Relaxed structures from a DFT study of the ligand transfer F* + HCOOH → HCOO* + HF, which hands HCOO to a top Ga atom (originally bonded to 3 F and 2 O) on fluorinated β-Ga2O3(010), with 11.6 F per nm²

They can include metastable forms and reference structures, such as a clean host or a free molecule. Learned potentials proposed many of the starting structures, and made any amorphous part.

A slab (CF32Ga48H2O58), relaxed in r2SCAN+rVV10 with the first 48 atoms held:
141
Lattice="11.595 0 0 -2.9132 11.8541 0 0 0 25" pbc="T T F"
F 0.421 1.846 6.002
F 6.207 1.847 6.006
F 2.45 10.017 6.001
F 8.243 10.016 6
F 1.438 5.93 6.186
F 7.235 5.929 6.186
F 4.337 5.929 6.371
F 10.134 5.93 6.371
Ga 0.072 5.023 7.224
Ga 5.868 5.022 7.224
Ga 2.802 6.839 7.224
Ga 8.6 6.838 7.224
F 1.545 0.019 7.572
F 7.342 0.02 7.572
Ga 1.18 1.976 7.566
Ga 6.975 1.976 7.567
O 1.456 3.825 7.609
F 4.438 3.794 7.647
O 7.253 3.825 7.608
F 10.237 3.793 7.646
O 1.418 8.035 7.608
O 7.216 8.034 7.609
F -1.565 8.067 7.646
F 4.232 8.066 7.645
Ga 1.692 9.885 7.566
Ga 7.489 9.884 7.566
F 1.327 11.842 7.574
F 7.126 11.844 7.573
O 0.003 5.939 8.832
O 2.871 5.923 8.832
O 5.801 5.938 8.832
O 8.669 5.922 8.832
O 2.711 2.022 8.922
O 8.508 2.022 8.923
Ga 2.882 4.02 8.894
Ga 8.68 4.019 8.893
Ga -0.009 7.841 8.893
Ga 5.79 7.84 8.894
O 0.161 9.838 8.921
O 5.959 9.839 8.92
Ga 4.268 1.071 9.055
Ga 10.066 1.071 9.054
O 0.104 1.823 9.086
O 5.9 1.823 9.087
O 2.77 10.037 9.085
O 8.567 10.038 9.085
Ga -1.396 10.79 9.053
Ga 4.402 10.79 9.053
Ga 5.763 4.849 10.321
Ga -0.032 4.852 10.322
Ga 2.904 7.017 10.315
Ga 8.712 7.002 10.338
O 4.163 3.962 10.371
O 9.953 3.977 10.376
O -1.279 7.881 10.389
O 4.514 7.892 10.371
O 1.54 3.846 10.469
O 7.337 3.851 10.475
O 1.334 8.012 10.463
O 7.135 8.01 10.472
O 4.262 0.06 10.585
O 10.062 0.059 10.589
Ga 1.34 1.858 10.559
Ga 7.139 1.859 10.562
Ga 1.526 9.998 10.558
Ga 7.334 10.001 10.562
O -1.398 11.801 10.586
O 4.412 11.8 10.586
Ga 2.991 4.073 11.886
Ga 8.784 4.087 11.895
O 0.073 5.862 11.866
O 5.863 5.871 11.865
O 2.825 5.981 11.85
O 8.608 6.002 11.896
Ga -0.112 7.781 11.927
Ga 5.692 7.781 11.88
O 2.79 2.082 11.984
O 8.586 2.088 11.987
O 0.075 9.785 11.973
O 5.881 9.773 11.995
Ga 4.361 1.077 12.127
Ga 10.156 1.083 12.13
O 0.166 1.963 12.078
O 5.968 1.954 12.081
O 2.701 9.905 12.071
O 8.499 9.891 12.082
Ga -1.493 10.777 12.127
Ga 4.304 10.778 12.125
O 4.237 4.093 13.366
O 10.019 4.1 13.369
Ga 0.054 4.86 13.399
Ga 5.861 4.865 13.397
Ga 2.805 7.018 13.365
Ga 8.655 7.016 13.447
O -1.297 7.72 13.435
O 4.448 7.749 13.354
O 1.616 3.904 13.53
O 7.403 3.9 13.54
O 1.258 7.956 13.459
Ga 1.407 9.934 13.547
O 1.447 0.016 13.617
O 7.266 0.013 13.619
Ga 1.444 1.912 13.554
Ga 7.243 1.915 13.559
O 7.066 7.942 13.55
Ga 7.218 9.942 13.562
O 1.413 11.84 13.616
O 7.198 11.845 13.622
F -0.112 2.141 14.808
O 2.874 2.097 14.846
F 5.68 2.124 14.827
F 2.816 5.908 14.83
F 2.995 9.726 14.779
F 8.745 9.744 14.801
O -0.021 9.762 14.83
O 8.667 2.107 14.858
Ga 3.14 3.941 14.864
Ga 8.951 3.953 14.889
F 0.056 5.879 14.913
F 5.848 5.95 14.896
F 8.528 5.878 14.889
Ga 5.522 7.895 14.857
O 5.792 9.732 14.881
Ga -0.205 7.899 15.022
Ga 4.249 0.888 15.223
Ga 10.054 0.91 15.226
Ga -1.399 10.94 15.216
Ga 4.407 10.951 15.219
F 11.584 0.01 16.088
F 2.875 11.837 16.091
O 1.409 7.774 16.187
F 2.886 -0.001 16.274
F -1.41 7.793 16.321
F 5.773 11.851 16.267
F 4.68 7.736 16.429
F 9.711 4.085 16.46
F 3.77 4.152 16.483
C 1.502 7.094 17.216
H 3.396 7.145 17.228
H 0.625 6.684 17.725
O 2.627 6.815 17.772

A slab (CF32Ga48H2O58), relaxed in r2SCAN+rVV10 with the first 48 atoms held:
141
Lattice="11.595 0 0 -2.9132 11.8541 0 0 0 25" pbc="T T F"
F 0.421 1.846 6.002
F 6.207 1.847 6.006
F 2.45 10.017 6.001
F 8.243 10.016 6
F 1.438 5.93 6.186
F 7.235 5.929 6.186
F 4.337 5.929 6.371
F 10.134 5.93 6.371
Ga 0.072 5.023 7.224
Ga 5.868 5.022 7.224
Ga 2.802 6.839 7.224
Ga 8.6 6.838 7.224
F 1.545 0.019 7.572
F 7.342 0.02 7.572
Ga 1.18 1.976 7.566
Ga 6.975 1.976 7.567
O 1.456 3.825 7.609
F 4.438 3.794 7.647
O 7.253 3.825 7.608
F 10.237 3.793 7.646
O 1.418 8.035 7.608
O 7.216 8.034 7.609
F -1.565 8.067 7.646
F 4.232 8.066 7.645
Ga 1.692 9.885 7.566
Ga 7.489 9.884 7.566
F 1.327 11.842 7.574
F 7.126 11.844 7.573
O 0.003 5.939 8.832
O 2.871 5.923 8.832
O 5.801 5.938 8.832
O 8.669 5.922 8.832
O 2.711 2.022 8.922
O 8.508 2.022 8.923
Ga 2.882 4.02 8.894
Ga 8.68 4.019 8.893
Ga -0.009 7.841 8.893
Ga 5.79 7.84 8.894
O 0.161 9.838 8.921
O 5.959 9.839 8.92
Ga 4.268 1.071 9.055
Ga 10.066 1.071 9.054
O 0.104 1.823 9.086
O 5.9 1.823 9.087
O 2.77 10.037 9.085
O 8.567 10.038 9.085
Ga -1.396 10.79 9.053
Ga 4.402 10.79 9.053
Ga -0.033 4.849 10.32
Ga 5.762 4.85 10.321
Ga 2.906 7.014 10.319
Ga 8.71 7.004 10.334
O 4.161 3.964 10.373
O 9.953 3.975 10.375
O -1.28 7.885 10.387
O 4.515 7.89 10.374
O 1.54 3.847 10.469
O 7.336 3.851 10.474
O 1.334 8.012 10.465
O 7.135 8.01 10.471
O 4.262 0.059 10.586
O 10.064 0.059 10.589
Ga 1.342 1.858 10.559
Ga 7.138 1.857 10.563
Ga 1.529 9.998 10.559
Ga 7.332 10.001 10.561
O -1.397 11.8 10.586
O 4.41 11.8 10.587
Ga 2.992 4.074 11.89
Ga 8.779 4.085 11.892
O 0.07 5.863 11.862
O 5.863 5.869 11.865
O 2.822 5.984 11.857
O 8.611 6.002 11.89
Ga -0.112 7.78 11.919
Ga 5.692 7.782 11.889
O 2.79 2.082 11.981
O 8.585 2.085 11.986
O 0.077 9.782 11.979
O 5.882 9.775 11.988
Ga 4.361 1.077 12.127
Ga 10.157 1.084 12.128
O 0.166 1.965 12.075
O 5.965 1.956 12.082
O 2.702 9.905 12.073
O 8.5 9.889 12.083
Ga -1.493 10.775 12.124
Ga 4.306 10.778 12.128
O 4.231 4.094 13.376
O 10.017 4.096 13.364
Ga 0.053 4.849 13.386
Ga 5.857 4.863 13.398
Ga 2.817 7.017 13.378
Ga 8.649 7.019 13.434
O -1.299 7.721 13.432
O 4.456 7.752 13.363
O 1.614 3.899 13.526
O 7.404 3.9 13.534
O 7.065 7.945 13.549
O 1.262 7.957 13.472
O 1.448 0.015 13.613
O 7.26 0.015 13.621
Ga 1.446 1.911 13.551
Ga 7.243 1.916 13.56
Ga 1.411 9.94 13.551
Ga 7.216 9.943 13.56
O 1.409 11.841 13.618
O 7.204 11.848 13.62
F -0.113 2.14 14.807
O 2.877 2.097 14.84
F 5.681 2.131 14.828
F 2.801 5.903 14.831
F 2.984 9.729 14.783
F 8.756 9.734 14.812
O -0.028 9.755 14.844
O 8.666 2.112 14.861
Ga 3.126 3.946 14.873
Ga 8.946 3.957 14.884
F 0.059 5.875 14.896
F 5.856 5.934 14.891
F 8.531 5.885 14.879
Ga 5.522 7.899 14.885
O 5.791 9.747 14.857
Ga -0.172 7.894 14.98
Ga 4.252 0.893 15.224
Ga 10.051 0.91 15.225
Ga 4.406 10.947 15.221
Ga -1.401 10.951 15.213
F 11.583 0.01 16.088
F 2.871 11.842 16.09
O 1.367 7.745 16.243
F 2.883 0 16.272
F 8.685 0.001 16.268
F -1.374 7.669 16.33
F 3.663 4.144 16.526
F 9.704 4.123 16.454
F 4.757 7.751 16.456
C 1.382 7.058 17.274
H -0.483 6.837 17.359
H 2.335 6.84 17.76
O 0.347 6.553 17.852

A slab (CF32Ga48H2O58), relaxed in r2SCAN+rVV10 with the first 48 atoms held:
141
Lattice="11.595 0 0 -2.9132 11.8541 0 0 0 25" pbc="T T F"
F 0.421 1.846 6.002
F 6.207 1.847 6.006
F 2.45 10.017 6.001
F 8.243 10.016 6
F 1.438 5.93 6.186
F 7.235 5.929 6.186
F 4.337 5.929 6.371
F 10.134 5.93 6.371
Ga 0.072 5.023 7.224
Ga 5.868 5.022 7.224
Ga 2.802 6.839 7.224
Ga 8.6 6.838 7.224
F 1.545 0.019 7.572
F 7.342 0.02 7.572
Ga 1.18 1.976 7.566
Ga 6.975 1.976 7.567
O 1.456 3.825 7.609
F 4.438 3.794 7.647
O 7.253 3.825 7.608
F 10.237 3.793 7.646
O 1.418 8.035 7.608
O 7.216 8.034 7.609
F -1.565 8.067 7.646
F 4.232 8.066 7.645
Ga 1.692 9.885 7.566
Ga 7.489 9.884 7.566
F 1.327 11.842 7.574
F 7.126 11.844 7.573
O 0.003 5.939 8.832
O 2.871 5.923 8.832
O 5.801 5.938 8.832
O 8.669 5.922 8.832
O 2.711 2.022 8.922
O 8.508 2.022 8.923
Ga 2.882 4.02 8.894
Ga 8.68 4.019 8.893
Ga -0.009 7.841 8.893
Ga 5.79 7.84 8.894
O 0.161 9.838 8.921
O 5.959 9.839 8.92
Ga 4.268 1.071 9.055
Ga 10.066 1.071 9.054
O 0.104 1.823 9.086
O 5.9 1.823 9.087
O 2.77 10.037 9.085
O 8.567 10.038 9.085
Ga -1.396 10.79 9.053
Ga 4.402 10.79 9.053
Ga -0.035 4.849 10.32
Ga 5.765 4.843 10.316
Ga 2.906 7.018 10.315
Ga 8.712 7.01 10.321
O 4.158 3.968 10.376
O 9.956 3.967 10.373
O -1.283 7.9 10.373
O 4.514 7.893 10.374
O 1.54 3.849 10.47
O 7.333 3.841 10.47
O 1.339 8.025 10.47
O 7.135 8.005 10.466
O 4.265 0.08 10.614
O 10.065 0.056 10.585
Ga 1.344 1.859 10.562
Ga 7.132 1.851 10.566
Ga 1.528 10.021 10.567
Ga 7.33 9.999 10.558
O -1.394 11.804 10.583
O 4.412 11.796 10.585
O 0.059 5.886 11.849
Ga 2.986 4.08 11.889
Ga 8.781 4.066 11.89
O 5.86 5.858 11.861
O 2.812 5.995 11.854
O 8.606 5.979 11.856
Ga -0.106 7.806 11.892
Ga 5.694 7.773 11.885
O 2.793 2.087 12.001
O 8.591 2.079 11.98
O 0.085 9.797 11.988
O 5.886 9.764 11.981
Ga 10.162 1.077 12.126
O 5.97 1.947 12.092
O 0.169 1.966 12.077
O 2.689 9.932 12.09
O 8.506 9.886 12.072
Ga -1.493 10.783 12.123
Ga 4.316 10.771 12.125
Ga 4.361 1.071 12.195
O 4.21 4.12 13.394
O 10.018 4.116 13.372
Ga 5.857 4.84 13.387
Ga 0.042 4.89 13.384
Ga 2.809 7.039 13.366
Ga 8.618 6.982 13.392
O -1.353 7.742 13.363
O 4.463 7.734 13.364
O 1.594 3.936 13.507
O 7.418 3.902 13.526
O 7.059 7.927 13.523
O 1.243 7.961 13.509
Ga 7.233 9.935 13.549
O 1.46 0.014 13.612
Ga 1.441 1.917 13.559
Ga 7.253 1.884 13.563
Ga 1.435 9.984 13.597
O 4.391 11.839 13.617
O 7.231 11.838 13.611
O 4.335 0.043 13.747
F 5.741 2.122 14.803
O 8.679 2.095 14.842
F -0.112 2.153 14.809
F 2.742 5.958 14.844
O -0.005 9.746 14.842
F 3 9.666 14.756
F 8.778 9.698 14.801
O 2.823 2.164 14.868
Ga 8.933 3.946 14.88
Ga 3.06 4.003 14.859
F 0.075 5.943 14.885
F 5.886 5.902 14.888
F 8.582 5.913 14.88
Ga -0.274 7.906 14.879
Ga 5.547 7.872 14.877
O 5.836 9.716 14.856
Ga 10.076 0.903 15.219
Ga -1.404 10.935 15.212
Ga 4.473 10.907 15.224
Ga 4.204 0.982 15.385
F 3.124 11.728 16.15
F 8.677 11.85 16.069
F -0.137 11.833 16.277
F 5.887 11.835 16.274
F 9.58 4.084 16.496
F 3.652 4.346 16.51
F 4.832 7.715 16.463
F -1.015 7.764 16.454
O 4.511 1.77 17.102
H 4.834 3.987 17.424
C 5.551 2.278 17.553
H 6.439 1.686 17.786
O 5.652 3.531 17.802

A slab (CF32Ga48H2O58), relaxed in r2SCAN+rVV10 with the first 48 atoms held:
141
Lattice="11.595 0 0 -2.9132 11.8541 0 0 0 25" pbc="T T F"
F 0.421 1.846 6.002
F 6.207 1.847 6.006
F 2.45 10.017 6.001
F 8.243 10.016 6
F 1.438 5.93 6.186
F 7.235 5.929 6.186
F 4.337 5.929 6.371
F 10.134 5.93 6.371
Ga 0.072 5.023 7.224
Ga 5.868 5.022 7.224
Ga 2.802 6.839 7.224
Ga 8.6 6.838 7.224
F 1.545 0.019 7.572
F 7.342 0.02 7.572
Ga 1.18 1.976 7.566
Ga 6.975 1.976 7.567
O 1.456 3.825 7.609
F 4.438 3.794 7.647
O 7.253 3.825 7.608
F 10.237 3.793 7.646
O 1.418 8.035 7.608
O 7.216 8.034 7.609
F -1.565 8.067 7.646
F 4.232 8.066 7.645
Ga 1.692 9.885 7.566
Ga 7.489 9.884 7.566
F 1.327 11.842 7.574
F 7.126 11.844 7.573
O 0.003 5.939 8.832
O 2.871 5.923 8.832
O 5.801 5.938 8.832
O 8.669 5.922 8.832
O 2.711 2.022 8.922
O 8.508 2.022 8.923
Ga 2.882 4.02 8.894
Ga 8.68 4.019 8.893
Ga -0.009 7.841 8.893
Ga 5.79 7.84 8.894
O 0.161 9.838 8.921
O 5.959 9.839 8.92
Ga 4.268 1.071 9.055
Ga 10.066 1.071 9.054
O 0.104 1.823 9.086
O 5.9 1.823 9.087
O 2.77 10.037 9.085
O 8.567 10.038 9.085
Ga -1.396 10.79 9.053
Ga 4.402 10.79 9.053
Ga -0.037 4.849 10.319
Ga 5.762 4.844 10.318
Ga 2.909 7.018 10.316
Ga 8.714 7.009 10.322
O 4.156 3.967 10.374
O 9.955 3.964 10.372
O -1.282 7.9 10.373
O 4.517 7.894 10.376
O 7.329 3.835 10.475
O 1.539 3.851 10.466
O 1.343 8.029 10.473
O 7.136 8.004 10.464
O 4.265 0.081 10.616
O 10.065 0.054 10.582
Ga 7.129 1.848 10.571
Ga 1.346 1.861 10.557
Ga 1.531 10.022 10.572
Ga 7.33 9.997 10.554
O -1.392 11.807 10.578
O 4.412 11.793 10.59
O 0.058 5.891 11.845
Ga 2.979 4.083 11.886
Ga 8.781 4.058 11.889
O 5.86 5.857 11.864
O 2.818 6.001 11.858
O 8.607 5.97 11.851
Ga -0.103 7.809 11.892
Ga 5.699 7.771 11.887
O 2.788 2.084 11.999
O 8.588 2.074 11.985
O 0.089 9.799 11.989
O 5.892 9.766 11.983
Ga 10.159 1.074 12.12
O 5.973 1.925 12.108
O 0.159 1.975 12.065
O 8.516 9.884 12.061
O 2.687 9.952 12.105
Ga -1.486 10.788 12.117
Ga 4.322 10.775 12.136
Ga 4.355 1.068 12.199
O 4.218 4.096 13.368
O 10.013 4.115 13.37
Ga 5.856 4.833 13.39
Ga 0.038 4.892 13.379
Ga 2.814 7.036 13.376
Ga 8.625 6.97 13.389
O -1.347 7.735 13.363
O 4.46 7.752 13.366
Ga 1.421 1.936 13.54
O 7.408 3.884 13.541
O 1.601 3.956 13.484
O 7.069 7.918 13.501
O 1.256 7.968 13.52
Ga 7.255 9.929 13.536
O 1.46 0.024 13.6
Ga 7.25 1.87 13.58
Ga 1.443 9.995 13.613
O 4.406 11.823 13.644
O 7.243 11.837 13.605
O 4.319 0.059 13.772
F -0.119 2.177 14.797
O -0.007 9.745 14.836
F 2.998 9.733 14.795
F 8.784 9.688 14.792
F 5.728 2.051 14.852
O 8.674 2.084 14.856
O 2.751 2.197 14.879
Ga 8.932 3.936 14.884
Ga 3.094 4.025 14.859
F 0.082 5.942 14.882
F 5.902 5.917 14.875
F 8.583 5.905 14.879
F 2.753 5.959 14.865
Ga -0.267 7.903 14.878
Ga 5.561 7.856 14.872
O 5.892 9.692 14.862
Ga 10.104 0.913 15.21
Ga -1.408 10.93 15.194
Ga 4.555 10.876 15.241
Ga 4.106 1.047 15.372
F 0.033 0.007 16.052
F -0.158 11.825 16.267
F 6.003 11.816 16.289
F 3.962 4.237 16.373
F 4.798 7.75 16.44
F 3.394 11.697 16.354
F 9.627 4.084 16.479
F -1.005 7.762 16.454
H 6.7 1.25 17.035
O 4.4 1.659 17.164
O 6.568 2.053 17.612
C 5.31 2.278 17.736
H 5.058 3.074 18.436

A slab (CF32Ga48H2O58), relaxed in r2SCAN+rVV10 with the first 48 atoms held:
141
Lattice="11.595 0 0 -2.9132 11.8541 0 0 0 25" pbc="T T F"
F 0.421 1.846 6.002
F 6.207 1.847 6.006
F 2.45 10.017 6.001
F 8.243 10.016 6
F 1.438 5.93 6.186
F 7.235 5.929 6.186
F 4.337 5.929 6.371
F 10.134 5.93 6.371
Ga 0.072 5.023 7.224
Ga 5.868 5.022 7.224
Ga 2.802 6.839 7.224
Ga 8.6 6.838 7.224
F 1.545 0.019 7.572
F 7.342 0.02 7.572
Ga 1.18 1.976 7.566
Ga 6.975 1.976 7.567
O 1.456 3.825 7.609
F 4.438 3.794 7.647
O 7.253 3.825 7.608
F 10.237 3.793 7.646
O 1.418 8.035 7.608
O 7.216 8.034 7.609
F -1.565 8.067 7.646
F 4.232 8.066 7.645
Ga 1.692 9.885 7.566
Ga 7.489 9.884 7.566
F 1.327 11.842 7.574
F 7.126 11.844 7.573
O 0.003 5.939 8.832
O 2.871 5.923 8.832
O 5.801 5.938 8.832
O 8.669 5.922 8.832
O 2.711 2.022 8.922
O 8.508 2.022 8.923
Ga 2.882 4.02 8.894
Ga 8.68 4.019 8.893
Ga -0.009 7.841 8.893
Ga 5.79 7.84 8.894
O 0.161 9.838 8.921
O 5.959 9.839 8.92
Ga 4.268 1.071 9.055
Ga 10.066 1.071 9.054
O 0.104 1.823 9.086
O 5.9 1.823 9.087
O 2.77 10.037 9.085
O 8.567 10.038 9.085
Ga -1.396 10.79 9.053
Ga 4.402 10.79 9.053
Ga -0.034 4.848 10.319
Ga 5.764 4.846 10.32
Ga 2.906 7.016 10.315
Ga 8.711 7.011 10.321
O 4.158 3.969 10.381
O 9.956 3.97 10.374
O -1.284 7.899 10.373
O 4.515 7.89 10.373
O 1.541 3.849 10.472
O 7.334 3.845 10.468
O 1.338 8.022 10.469
O 7.133 8.005 10.467
O 4.265 0.077 10.61
O 10.065 0.058 10.586
Ga 1.344 1.861 10.562
Ga 7.133 1.853 10.564
Ga 1.528 10.018 10.565
Ga 7.329 10 10.558
O -1.393 11.804 10.583
O 4.411 11.797 10.585
O 0.061 5.886 11.849
Ga 2.99 4.079 11.898
Ga 8.778 4.071 11.888
O 5.853 5.854 11.871
O 2.813 5.992 11.855
O 8.603 5.985 11.858
Ga -0.108 7.803 11.892
Ga 5.695 7.772 11.885
O 2.795 2.089 11.998
O 8.59 2.083 11.978
O 0.083 9.793 11.985
O 5.886 9.767 11.978
Ga 10.162 1.08 12.127
O 0.171 1.963 12.079
O 5.967 1.957 12.086
O 2.691 9.925 12.087
O 8.503 9.883 12.073
Ga -1.495 10.779 12.119
Ga 4.314 10.772 12.124
Ga 4.363 1.073 12.186
O 4.196 4.126 13.429
O 10.015 4.12 13.367
Ga 5.847 4.84 13.403
Ga 0.038 4.89 13.384
Ga 2.813 7.042 13.362
Ga 8.614 6.985 13.396
O -1.352 7.737 13.369
O 4.462 7.748 13.357
O 1.586 3.93 13.514
O 7.415 3.908 13.527
O 7.057 7.932 13.527
O 1.245 7.961 13.507
Ga 7.225 9.938 13.549
O 1.455 0.006 13.61
Ga 1.448 1.906 13.558
Ga 7.253 1.894 13.56
Ga 1.433 9.981 13.588
O 4.38 11.848 13.611
O 7.226 11.839 13.611
O 4.334 0.034 13.726
F -0.105 2.143 14.809
F 5.741 2.134 14.79
O 8.685 2.101 14.833
F 2.786 5.972 14.841
O -0.002 9.746 14.841
F 3 9.666 14.761
F 8.777 9.699 14.805
O 2.846 2.139 14.854
Ga 8.938 3.948 14.881
Ga 3.014 3.994 14.877
F 0.094 5.944 14.883
F 5.876 5.916 14.893
F 8.578 5.913 14.884
Ga -0.267 7.903 14.879
Ga 5.534 7.885 14.877
O 5.821 9.729 14.85
Ga 10.067 0.902 15.22
Ga -1.403 10.932 15.209
Ga 4.448 10.923 15.22
Ga 4.273 0.981 15.363
F 3.031 11.751 16.099
F 8.661 11.847 16.075
F -0.145 11.827 16.287
F 5.844 11.84 16.264
F 9.651 4.091 16.468
F 4.82 7.737 16.465
F -0.989 7.764 16.463
F 3.198 4.32 16.625
O 4.458 1.835 17.079
H 3.196 3.515 17.913
C 3.791 1.77 18.122
O 3.169 2.779 18.607
H 3.714 0.853 18.711

A slab (CF31Ga48HO58), relaxed in r2SCAN+rVV10 with the first 48 atoms held:
139
Lattice="11.595 0 0 -2.9132 11.8541 0 0 0 25" pbc="T T F"
F 0.421 1.846 6.002
F 6.207 1.847 6.006
F 2.45 10.017 6.001
F 8.243 10.016 6
F 1.438 5.93 6.186
F 7.235 5.929 6.186
F 4.337 5.929 6.371
F 10.134 5.93 6.371
Ga 0.072 5.023 7.224
Ga 5.868 5.022 7.224
Ga 2.802 6.839 7.224
Ga 8.6 6.838 7.224
F 1.545 0.019 7.572
F 7.342 0.02 7.572
Ga 1.18 1.976 7.566
Ga 6.975 1.976 7.567
O 1.456 3.825 7.609
F 4.438 3.794 7.647
O 7.253 3.825 7.608
F 10.237 3.793 7.646
O 1.418 8.035 7.608
O 7.216 8.034 7.609
F -1.565 8.067 7.646
F 4.232 8.066 7.645
Ga 1.692 9.885 7.566
Ga 7.489 9.884 7.566
F 1.327 11.842 7.574
F 7.126 11.844 7.573
O 0.003 5.939 8.832
O 2.871 5.923 8.832
O 5.801 5.938 8.832
O 8.669 5.922 8.832
O 2.711 2.022 8.922
O 8.508 2.022 8.923
Ga 2.882 4.02 8.894
Ga 8.68 4.019 8.893
Ga -0.009 7.841 8.893
Ga 5.79 7.84 8.894
O 0.161 9.838 8.921
O 5.959 9.839 8.92
Ga 4.268 1.071 9.055
Ga 10.066 1.071 9.054
O 0.104 1.823 9.086
O 5.9 1.823 9.087
O 2.77 10.037 9.085
O 8.567 10.038 9.085
Ga -1.396 10.79 9.053
Ga 4.402 10.79 9.053
Ga 5.759 4.846 10.32
Ga -0.033 4.856 10.329
Ga 2.906 7.005 10.329
Ga 8.71 7.014 10.319
O 4.153 3.965 10.377
O 9.957 3.977 10.375
O -1.28 7.896 10.377
O 4.512 7.884 10.375
O 1.536 3.846 10.476
O 7.336 3.854 10.465
O 1.338 8.015 10.476
O 7.132 8.007 10.465
O 4.266 0.068 10.597
O 10.06 0.054 10.579
Ga 1.343 1.852 10.564
Ga 7.14 1.863 10.557
Ga 1.531 10.009 10.564
Ga 7.329 9.997 10.557
O -1.392 11.791 10.596
O 4.409 11.806 10.578
Ga 2.98 4.066 11.897
Ga 8.783 4.09 11.89
O 0.067 5.878 11.873
O 5.852 5.858 11.866
O 2.806 5.983 11.873
O 8.617 6.002 11.866
Ga -0.106 7.794 11.896
Ga 5.686 7.771 11.89
O 2.784 2.071 11.996
O 8.592 2.095 11.97
O 0.09 9.789 11.996
O 5.877 9.766 11.969
Ga 4.365 1.086 12.145
Ga 10.156 1.08 12.114
O 0.176 1.94 12.08
O 5.969 1.97 12.08
O 2.699 9.919 12.079
O 8.5 9.89 12.079
Ga -1.49 10.775 12.145
Ga 4.313 10.781 12.114
O 4.214 4.078 13.38
O 10.021 4.124 13.367
Ga 5.841 4.846 13.399
Ga 0.061 4.866 13.41
Ga 2.813 6.995 13.41
Ga 8.627 7.014 13.399
O 4.448 7.737 13.367
O -1.34 7.783 13.38
Ga 7.263 1.914 13.537
O 1.608 3.895 13.54
O 7.417 3.925 13.512
O 7.052 7.936 13.512
O 1.266 7.966 13.54
Ga 7.207 9.947 13.536
O 7.287 0.013 13.591
Ga 1.428 1.878 13.577
Ga 1.447 9.982 13.577
O 7.183 11.847 13.592
O 4.359 0.038 13.673
O -1.485 11.822 13.673
O 8.648 2.13 14.836
F -0.124 2.153 14.781
F 5.728 2.212 14.828
F 8.741 9.649 14.828
F 2.998 9.708 14.781
O 5.821 9.73 14.836
O 2.834 2.045 14.876
Ga 3.106 3.916 14.882
Ga 8.934 3.976 14.878
F 2.784 5.898 14.878
F 5.884 5.927 14.881
F 8.585 5.934 14.881
F 0.09 5.963 14.878
Ga -0.232 7.944 14.882
Ga 5.535 7.885 14.878
O 0.041 9.815 14.877
Ga 10.004 0.925 15.201
Ga 4.465 10.935 15.201
Ga 4.366 0.997 15.267
Ga -1.492 10.863 15.267
F 6.012 0.01 16.037
F 8.457 11.852 16.038
F 8.691 0.003 16.257
F 9.68 4.101 16.45
F 4.787 7.76 16.449
F 3.85 4.047 16.455
F -0.977 7.813 16.454
O 3.839 0.618 17.035
O -0.966 11.233 17.037
C -0.018 11.85 17.578
H -0.014 11.844 18.673
